Relaxed structures from a DFT study of As on Ge's site at the 90° Shockley partial in Ge (Fd-3m)

They can include metastable forms and reference structures, such as a clean host or a free molecule. Learned potentials proposed many of the starting structures, and made any amorphous part.

The defect in the dipole's cell (AsGe575), relaxed in r2SCAN:
576
Lattice="19.6782 -19.7375 0.0104 21.9969 19.7375 -0.0297 0 0 16.0607" pbc="T T T"
Ge 20.505 -16.855 0.018
Ge 22.786 -16.019 0.015
Ge 15.735 -13.564 0.017
Ge 22.693 -13.561 0.012
Ge 18.053 -12.736 0.018
Ge 24.972 -12.697 0.009
Ge 11.008 -10.295 0.016
Ge 18.02 -10.269 0.012
Ge 24.943 -10.255 0.007
Ge 20.342 -9.45 0.011
Ge 20.371 -6.988 0.01
Ge 27.263 -7.002 0.004
Ge 15.729 -6.157 0.004
Ge 22.695 -6.164 0.008
Ge 29.568 -6.201 0.03
Ge 8.612 -6.142 0.006
Ge 29.626 -3.76 0.039
Ge 15.832 -3.687 0.003
Ge 22.808 -3.703 0.002
Ge 3.826 -2.876 0.017
Ge 18.205 -2.877 0.003
Ge 25.143 -2.875 -0.003
Ge 18.523 -0.425 0.007
Ge 1.127 0.416 0.032
Ge 20.856 0.42 -0.011
Ge 35.527 2.822 0.008
Ge 7.672 2.917 -0.006
Ge 21.154 2.872 -0.003
Ge 14.359 3.019 0.013
Ge 30.626 3.584 0.041
Ge 23.5 3.703 -0.003
Ge 37.829 3.708 0
Ge 16.662 3.764 -0.001
Ge 30.653 6.088 0.013
Ge 16.724 6.199 0.003
Ge 23.612 6.165 -0.006
Ge 33 6.937 -0.008
Ge 19.029 7.005 -0.005
Ge 25.954 6.975 -0.002
Ge 25.984 9.445 -0.007
Ge 12.16 9.459 -0.014
Ge 19.05 9.453 -0.001
Ge 14.46 10.25 0.022
Ge 21.352 10.281 -0.01
Ge 28.316 10.262 0.006
Ge 21.316 12.738 -0.012
Ge 28.29 12.741 -0.01
Ge 16.724 13.506 -0.016
Ge 23.62 13.564 -0.015
Ge 23.52 16.025 -0.016
Ge 18.888 16.836 -0.019
Ge 3.493 -0.413 0.08
Ge 7.949 0.45 0.068
Ge 14.439 12.681 0.064
Ge 31.926 -2.98 0.165
Ge 13.926 0.641 0.271
Ge 32.486 -0.638 0.691
Ge 11.605 0.648 1.299
Ge 34.796 -0.63 1.729
Ge 11.043 3 1.837
Ge 12.196 -6.081 1.943
Ge 12.233 -3.576 1.871
Ge 24.339 0.409 1.94
Ge 8.716 7.063 1.937
Ge 17.048 -16.854 2.026
Ge 19.341 -16.014 2.027
Ge 19.233 -13.557 2.022
Ge 26.123 -13.529 2
Ge 14.507 -12.791 2.023
Ge 21.536 -12.733 2.018
Ge 14.502 -10.295 2.012
Ge 21.5 -10.276 2.014
Ge 28.376 -10.253 1.985
Ge 16.84 -9.461 2.022
Ge 30.689 -9.499 2.003
Ge 9.839 -9.435 2.025
Ge 23.803 -9.442 2.016
Ge 30.686 -7.081 2.017
Ge 16.874 -6.981 2.022
Ge 23.829 -6.992 2.014
Ge 9.843 -6.926 2.009
Ge 19.219 -6.168 2.02
Ge 26.137 -6.173 2.01
Ge 5.029 -3.687 2.03
Ge 19.33 -3.702 2.019
Ge 26.234 -3.721 2.009
Ge 35.222 -3.019 2.011
Ge 21.68 -2.873 2.009
Ge 28.541 -2.91 2.046
Ge 7.351 -2.826 2.04
Ge 14.677 -2.814 1.989
Ge 28.81 -0.451 1.967
Ge 21.968 -0.419 1.989
Ge 17.494 0.425 2.037
Ge 39.367 0.42 1.989
Ge 4.264 2.886 2.015
Ge 17.722 2.881 2.012
Ge 24.66 2.861 1.99
Ge 34.176 3.535 2.005
Ge 27.055 3.643 1.988
Ge 20.043 3.706 2.008
Ge 6.509 3.767 1.98
Ge 13.272 3.898 1.993
Ge 27.132 6.126 1.993
Ge 34.164 6.057 1.995
Ge 20.149 6.163 2.003
Ge 13.3 6.304 2.007
Ge 29.493 6.922 2.037
Ge 15.61 7.033 2.011
Ge 22.468 6.995 2.001
Ge 29.509 9.427 2.01
Ge 15.614 9.459 2.025
Ge 22.501 9.457 2
Ge 17.905 10.28 2.005
Ge 24.822 10.28 1.999
Ge 17.868 12.723 2.006
Ge 24.795 12.747 1.996
Ge 20.153 13.556 1.998
Ge 27.115 13.581 1.998
Ge 20.046 16.006 1.989
Ge 22.325 16.847 1.989
Ge 22.015 19.309 2.002
Ge 32.972 -6.284 2.105
Ge 15.18 -0.383 2.082
Ge 4.668 0.435 2.086
Ge 31.718 2.765 2.115
Ge 32.96 -3.862 2.168
Ge 7.083 -0.355 2.193
Ge 31.1 0.36 2.421
Ge 11.744 -0.357 3.603
Ge 35.762 0.355 3.831
Ge 11.128 -2.763 3.907
Ge 38.174 -0.439 3.938
Ge 27.662 0.384 3.943
Ge 9.887 3.852 3.859
Ge 9.873 6.274 3.92
Ge 20.513 -16.851 4.033
Ge 22.791 -16.011 4.033
Ge 15.728 -13.582 4.024
Ge 22.689 -13.561 4.026
Ge 18.048 -12.75 4.027
Ge 24.976 -12.731 4.018
Ge 11.007 -10.301 4.027
Ge 18.02 -10.283 4.024
Ge 24.937 -10.288 4.017
Ge 20.341 -9.461 4.022
Ge 27.229 -9.47 3.999
Ge 13.335 -9.427 4.011
Ge 20.373 -6.999 4.021
Ge 27.232 -7.044 4.012
Ge 13.351 -6.923 3.984
Ge 29.54 -6.309 4.016
Ge 22.692 -6.167 4.019
Ge 8.68 -6.056 4.027
Ge 15.712 -6.129 4.028
Ge 29.574 -3.905 4.028
Ge 36.335 -3.774 4.045
Ge 22.8 -3.711 4.014
Ge 15.791 -3.647 4.033
Ge 8.668 -3.534 4.018
Ge 3.794 -2.886 4.027
Ge 18.187 -2.863 4.03
Ge 25.12 -2.883 4.01
Ge 3.474 -0.422 4.034
Ge 25.351 -0.428 3.985
Ge 1.147 0.425 4.011
Ge 20.875 0.416 4.033
Ge 28.169 2.813 4.033
Ge 35.491 2.826 3.983
Ge 14.296 2.911 3.977
Ge 21.168 2.871 4.01
Ge 7.622 3.015 4.013
Ge 16.608 3.712 4.014
Ge 23.516 3.698 4
Ge 37.813 3.686 3.994
Ge 16.702 6.165 4.017
Ge 23.625 6.165 4.002
Ge 33 6.927 4.013
Ge 19.011 6.984 4.009
Ge 25.97 6.976 4
Ge 12.16 7.069 4.013
Ge 19.038 9.435 4.008
Ge 12.154 9.487 4.022
Ge 26.004 9.457 4
Ge 14.467 10.241 4.04
Ge 21.341 10.271 4.008
Ge 28.341 10.294 4.01
Ge 21.307 12.728 4.005
Ge 28.337 12.791 3.999
Ge 16.72 13.522 4.024
Ge 23.608 13.554 4.002
Ge 23.497 16.011 3.997
Ge 18.9 16.848 3.999
Ge 18.503 -0.41 4.084
Ge 14.036 0.45 4.059
Ge 30.648 6.082 4.078
Ge 14.452 12.662 4.077
Ge 31.8 -3.003 4.184
Ge 30.611 3.578 4.151
Ge 8.05 0.627 4.297
Ge 31.242 -0.651 4.723
Ge 10.361 0.639 5.337
Ge 28.922 -0.644 5.751
Ge 39.349 0.411 5.944
Ge 10.923 2.98 5.867
Ge 17.019 -16.863 6.037
Ge 19.322 -16.028 6.04
Ge 19.223 -13.568 6.038
Ge 26.122 -13.513 6.04
Ge 14.554 -12.741 6.032
Ge 21.527 -12.743 6.035
Ge 14.526 -10.262 6.016
Ge 21.489 -10.287 6.033
Ge 28.384 -10.263 6
Ge 23.793 -9.46 6.024
Ge 30.683 -9.466 6.037
Ge 9.838 -9.442 6.036
Ge 16.859 -9.446 6.029
Ge 16.888 -6.977 6.024
Ge 23.811 -7.013 6.026
Ge 30.682 -7.046 6.042
Ge 9.843 -6.936 6.03
Ge 19.23 -6.167 6.027
Ge 26.116 -6.208 6.017
Ge 12.191 -6.089 6.008
Ge 26.18 -3.772 6.02
Ge 5.013 -3.709 6.023
Ge 19.344 -3.706 6.026
Ge 12.22 -3.586 5.979
Ge 28.478 -3.019 6.007
Ge 21.692 -2.873 6.026
Ge 35.172 -2.919 6.029
Ge 7.315 -2.822 6.015
Ge 34.896 -0.452 5.955
Ge 21.986 -0.422 6.034
Ge 24.319 0.424 6.013
Ge 4.27 2.898 6.029
Ge 17.707 2.873 6.024
Ge 24.639 2.875 6.019
Ge 13.233 3.744 5.995
Ge 20.038 3.698 6.014
Ge 27.012 3.682 6.02
Ge 34.319 3.667 6.029
Ge 6.52 3.791 6.042
Ge 34.232 6.143 6.017
Ge 13.268 6.189 6.006
Ge 20.146 6.159 6.015
Ge 27.115 6.153 6.02
Ge 8.731 7.043 5.955
Ge 15.576 6.987 6.026
Ge 22.47 6.984 6.011
Ge 15.596 9.426 6.043
Ge 22.501 9.446 6.011
Ge 29.499 9.452 6.026
Ge 17.897 10.246 6.018
Ge 24.822 10.266 6.009
Ge 17.871 12.688 6.015
Ge 24.79 12.733 6.005
Ge 20.149 13.556 6.012
Ge 27.107 13.563 6.006
Ge 20.052 16.014 6.011
Ge 22.334 16.852 6.008
Ge 22.036 19.319 5.982
Ge 32.979 -6.269 6.088
Ge 32.957 -3.848 6.139
Ge 14.632 -2.814 6.066
Ge 6.803 -0.385 6.126
Ge 4.499 0.432 6.066
Ge 17.322 0.429 6.093
Ge 31.995 2.803 6.139
Ge 29.468 6.963 6.052
Ge 14.895 -0.346 6.198
Ge 32.621 0.393 6.434
Ge 10.226 -0.389 7.614
Ge 10.85 -2.801 7.912
Ge 27.947 0.338 7.852
Ge 36.042 0.385 7.927
Ge 9.89 3.84 7.908
Ge 20.505 -16.855 8.048
Ge 22.786 -16.018 8.045
Ge 15.735 -13.563 8.047
Ge 22.693 -13.561 8.042
Ge 18.053 -12.735 8.048
Ge 24.972 -12.696 8.038
Ge 11.008 -10.294 8.046
Ge 18.02 -10.268 8.043
Ge 24.943 -10.255 8.035
Ge 13.345 -9.452 8.026
Ge 20.342 -9.45 8.041
Ge 27.245 -9.441 8.008
Ge 13.375 -6.964 8
Ge 20.371 -6.988 8.04
Ge 27.263 -7.002 8.021
Ge 15.729 -6.157 8.033
Ge 22.695 -6.164 8.035
Ge 29.568 -6.201 8.04
Ge 8.612 -6.142 8.036
Ge 29.624 -3.759 8.047
Ge 36.315 -3.797 8.015
Ge 8.526 -3.666 8.024
Ge 15.832 -3.687 8.032
Ge 22.806 -3.703 8.04
Ge 3.826 -2.876 8.047
Ge 18.205 -2.877 8.032
Ge 25.14 -2.874 8.025
Ge 18.523 -0.425 8.037
Ge 25.52 -0.43 7.96
Ge 38.343 -0.435 7.988
Ge 20.856 0.42 8.017
Ge 28.215 2.81 7.99
Ge 35.528 2.823 8.038
Ge 7.672 2.917 8.024
Ge 21.154 2.872 8.026
Ge 14.359 3.019 8.043
Ge 23.5 3.704 8.025
Ge 37.829 3.709 8.031
Ge 16.662 3.764 8.029
Ge 30.653 6.09 8.044
Ge 16.724 6.199 8.033
Ge 23.612 6.165 8.024
Ge 9.865 6.261 7.964
Ge 33.001 6.937 8.022
Ge 12.163 7.038 8.009
Ge 19.029 7.005 8.025
Ge 25.954 6.975 8.027
Ge 25.984 9.445 8.023
Ge 12.158 9.461 8.018
Ge 19.05 9.453 8.028
Ge 21.352 10.281 8.02
Ge 28.316 10.263 8.036
Ge 21.316 12.738 8.018
Ge 28.29 12.741 8.02
Ge 16.723 13.507 8.014
Ge 23.62 13.564 8.015
Ge 23.52 16.025 8.015
Ge 18.888 16.836 8.018
Ge 3.493 -0.413 8.11
Ge 1.127 0.416 8.062
Ge 7.949 0.45 8.098
Ge 30.625 3.586 8.071
Ge 14.46 10.249 8.052
Ge 14.439 12.681 8.081
Ge 31.924 -2.976 8.176
Ge 13.926 0.641 8.301
Ge 32.489 -0.637 8.71
Ge 11.605 0.648 9.329
Ge 34.794 -0.626 9.757
Ge 12.233 -3.576 9.9
Ge 11.043 3 9.867
Ge 26.123 -13.528 10.03
Ge 21.536 -12.733 10.048
Ge 14.502 -10.294 10.042
Ge 21.499 -10.277 10.045
Ge 28.375 -10.253 10.011
Ge 30.686 -9.496 10.039
Ge 23.802 -9.444 10.045
Ge 30.692 -7.071 10.025
Ge 23.822 -6.995 10.043
Ge 9.844 -6.926 10.039
Ge 19.218 -6.168 10.049
Ge 26.133 -6.182 10.028
Ge 12.196 -6.081 9.973
Ge 26.215 -3.733 10.047
Ge 35.215 -3.015 10.048
Ge 21.672 -2.872 10.04
Ge 28.52 -2.895 10.038
Ge 14.677 -2.814 10.018
Ge 21.965 -0.418 10.019
Ge 28.817 -0.429 10.005
Ge 24.336 0.411 9.966
Ge 39.368 0.42 10.02
Ge 4.265 2.887 10.045
Ge 17.721 2.881 10.041
Ge 24.659 2.863 10.02
Ge 34.18 3.538 10.035
Ge 27.052 3.648 10.017
Ge 20.043 3.706 10.037
Ge 6.509 3.768 10.01
Ge 13.272 3.896 10.024
Ge 27.131 6.13 10.023
Ge 34.164 6.059 10.025
Ge 20.149 6.163 10.033
Ge 13.3 6.301 10.039
Ge 15.611 7.031 10.042
Ge 22.468 6.995 10.031
Ge 8.716 7.063 9.967
Ge 29.509 9.429 10.041
Ge 22.501 9.457 10.03
Ge 17.906 10.278 10.036
Ge 24.822 10.28 10.028
Ge 17.869 12.721 10.034
Ge 24.796 12.747 10.026
Ge 20.154 13.556 10.028
Ge 27.115 13.582 10.029
Ge 20.05 16.006 10.021
Ge 22.328 16.848 10.021
Ge 22.017 19.31 10.033
Ge 17.048 -16.854 10.056
Ge 19.341 -16.014 10.057
Ge 19.233 -13.557 10.052
Ge 14.507 -12.79 10.053
Ge 16.84 -9.46 10.053
Ge 9.839 -9.435 10.055
Ge 16.873 -6.981 10.053
Ge 32.982 -6.293 10.132
Ge 5.031 -3.687 10.06
Ge 19.325 -3.702 10.051
Ge 7.352 -2.826 10.07
Ge 15.18 -0.384 10.111
Ge 4.669 0.436 10.116
Ge 17.493 0.425 10.067
Ge 31.721 2.773 10.146
Ge 29.493 6.924 10.067
Ge 15.615 9.458 10.054
Ge 32.95 -3.873 10.175
Ge 7.083 -0.355 10.223
Ge 31.112 0.365 10.444
Ge 11.745 -0.358 11.633
Ge 11.128 -2.764 11.937
Ge 35.762 0.357 11.861
Ge 9.888 3.851 11.89
Ge 24.979 -12.727 12.049
Ge 24.938 -10.282 12.048
Ge 27.237 -9.47 12.03
Ge 13.335 -9.427 12.042
Ge 27.213 -7.036 12.042
Ge 13.35 -6.923 12.015
Ge 22.69 -6.168 12.05
Ge 22.79 -3.712 12.044
Ge 8.669 -3.534 12.049
Ge 25.108 -2.879 12.041
Ge 25.342 -0.423 12.014
Ge 38.175 -0.438 11.968
Ge 1.148 0.426 12.042
Ge 27.651 0.394 11.971
Ge 35.492 2.828 12.014
Ge 14.297 2.909 12.007
Ge 21.167 2.872 12.04
Ge 7.622 3.015 12.044
Ge 16.608 3.712 12.045
Ge 23.514 3.7 12.03
Ge 37.814 3.687 12.025
Ge 16.702 6.164 12.047
Ge 23.624 6.167 12.032
Ge 9.873 6.274 11.951
Ge 33.001 6.927 12.044
Ge 19.011 6.983 12.039
Ge 25.968 6.98 12.029
Ge 12.16 7.067 12.043
Ge 19.04 9.434 12.038
Ge 26.003 9.46 12.03
Ge 21.342 10.271 12.039
Ge 28.341 10.295 12.041
Ge 21.307 12.727 12.036
Ge 28.337 12.791 12.03
Ge 23.609 13.554 12.032
Ge 23.5 16.011 12.027
Ge 18.899 16.849 12.028
Ge 20.514 -16.849 12.064
Ge 22.793 -16.008 12.063
Ge 15.728 -13.582 12.055
Ge 22.691 -13.557 12.056
Ge 18.048 -12.75 12.058
Ge 11.007 -10.301 12.057
Ge 18.019 -10.283 12.054
Ge 20.341 -9.461 12.053
Ge 20.37 -7 12.051
Ge 29.544 -6.35 12.052
Ge 8.681 -6.056 12.058
Ge 15.712 -6.129 12.058
As 29.563 -3.901 12.058
Ge 36.334 -3.776 12.074
Ge 15.788 -3.648 12.064
Ge 3.797 -2.885 12.058
Ge 18.182 -2.862 12.061
Ge 3.475 -0.422 12.065
Ge 18.501 -0.41 12.114
Ge 14.037 0.448 12.089
Ge 20.873 0.418 12.063
Ge 28.167 2.822 12.062
Ge 30.648 6.084 12.108
Ge 12.156 9.486 12.052
Ge 14.47 10.237 12.071
Ge 14.457 12.658 12.107
Ge 16.724 13.52 12.054
Ge 31.825 -2.985 12.215
Ge 30.611 3.579 12.182
Ge 8.05 0.627 12.327
Ge 31.231 -0.634 12.752
Ge 10.361 0.638 13.367
Ge 28.919 -0.624 13.775
Ge 10.923 2.979 13.897
Ge 14.525 -10.264 14.046
Ge 28.382 -10.263 14.035
Ge 12.191 -6.089 14.039
Ge 26.168 -3.784 14.04
Ge 12.219 -3.586 14.011
Ge 7.316 -2.823 14.046
Ge 34.898 -0.452 13.984
Ge 24.315 0.426 14.046
Ge 39.349 0.412 13.974
Ge 24.637 2.878 14.048
Ge 13.233 3.741 14.025
Ge 20.038 3.698 14.046
Ge 27.009 3.688 14.05
Ge 34.23 6.141 14.047
Ge 13.269 6.186 14.035
Ge 20.146 6.159 14.046
Ge 27.114 6.157 14.049
Ge 8.732 7.042 13.986
Ge 22.469 6.984 14.042
Ge 22.501 9.446 14.042
Ge 17.898 10.245 14.048
Ge 24.822 10.266 14.04
Ge 17.872 12.687 14.046
Ge 24.79 12.733 14.036
Ge 20.15 13.556 14.042
Ge 27.107 13.563 14.036
Ge 20.055 16.014 14.039
Ge 22.336 16.853 14.036
Ge 22.037 19.319 14.012
Ge 17.02 -16.862 14.067
Ge 19.322 -16.027 14.07
Ge 19.223 -13.567 14.069
Ge 26.122 -13.512 14.071
Ge 14.553 -12.742 14.063
Ge 21.528 -12.743 14.066
Ge 21.489 -10.287 14.063
Ge 23.793 -9.462 14.056
Ge 30.681 -9.466 14.064
Ge 9.838 -9.442 14.067
Ge 16.858 -9.447 14.059
Ge 16.887 -6.977 14.054
Ge 23.805 -7.015 14.058
Ge 30.691 -7.041 14.099
Ge 9.843 -6.936 14.061
Ge 32.99 -6.276 14.121
Ge 19.229 -6.167 14.058
Ge 26.114 -6.217 14.059
Ge 5.014 -3.709 14.054
Ge 19.339 -3.706 14.055
Ge 28.466 -2.998 14.071
Ge 21.685 -2.873 14.056
Ge 35.166 -2.918 14.053
Ge 14.632 -2.814 14.097
Ge 21.983 -0.421 14.063
Ge 4.5 0.432 14.097
Ge 17.321 0.429 14.124
Ge 4.27 2.899 14.059
Ge 17.707 2.873 14.054
Ge 34.318 3.664 14.06
Ge 6.52 3.791 14.072
Ge 15.576 6.986 14.056
Ge 29.468 6.964 14.083
Ge 15.598 9.425 14.075
Ge 29.499 9.453 14.056
Ge 32.949 -3.857 14.189
Ge 6.803 -0.385 14.156
Ge 14.895 -0.346 14.229
Ge 31.993 2.798 14.168
Ge 32.623 0.385 14.473
Ge 10.227 -0.389 15.645
Ge 10.849 -2.801 15.943
Ge 27.941 0.343 15.894
Ge 9.89 3.839 15.938
Ge 27.246 -9.441 16.043
Ge 13.375 -6.964 16.031
Ge 36.315 -3.798 16.04
Ge 25.516 -0.431 15.989
Ge 38.342 -0.434 16.018
Ge 36.04 0.384 15.96
Ge 28.214 2.814 16.013
Ge 9.865 6.261 15.995
Ge 12.163 7.037 16.035
Ge 13.344 -9.452 16.057
Ge 8.526 -3.666 16.055
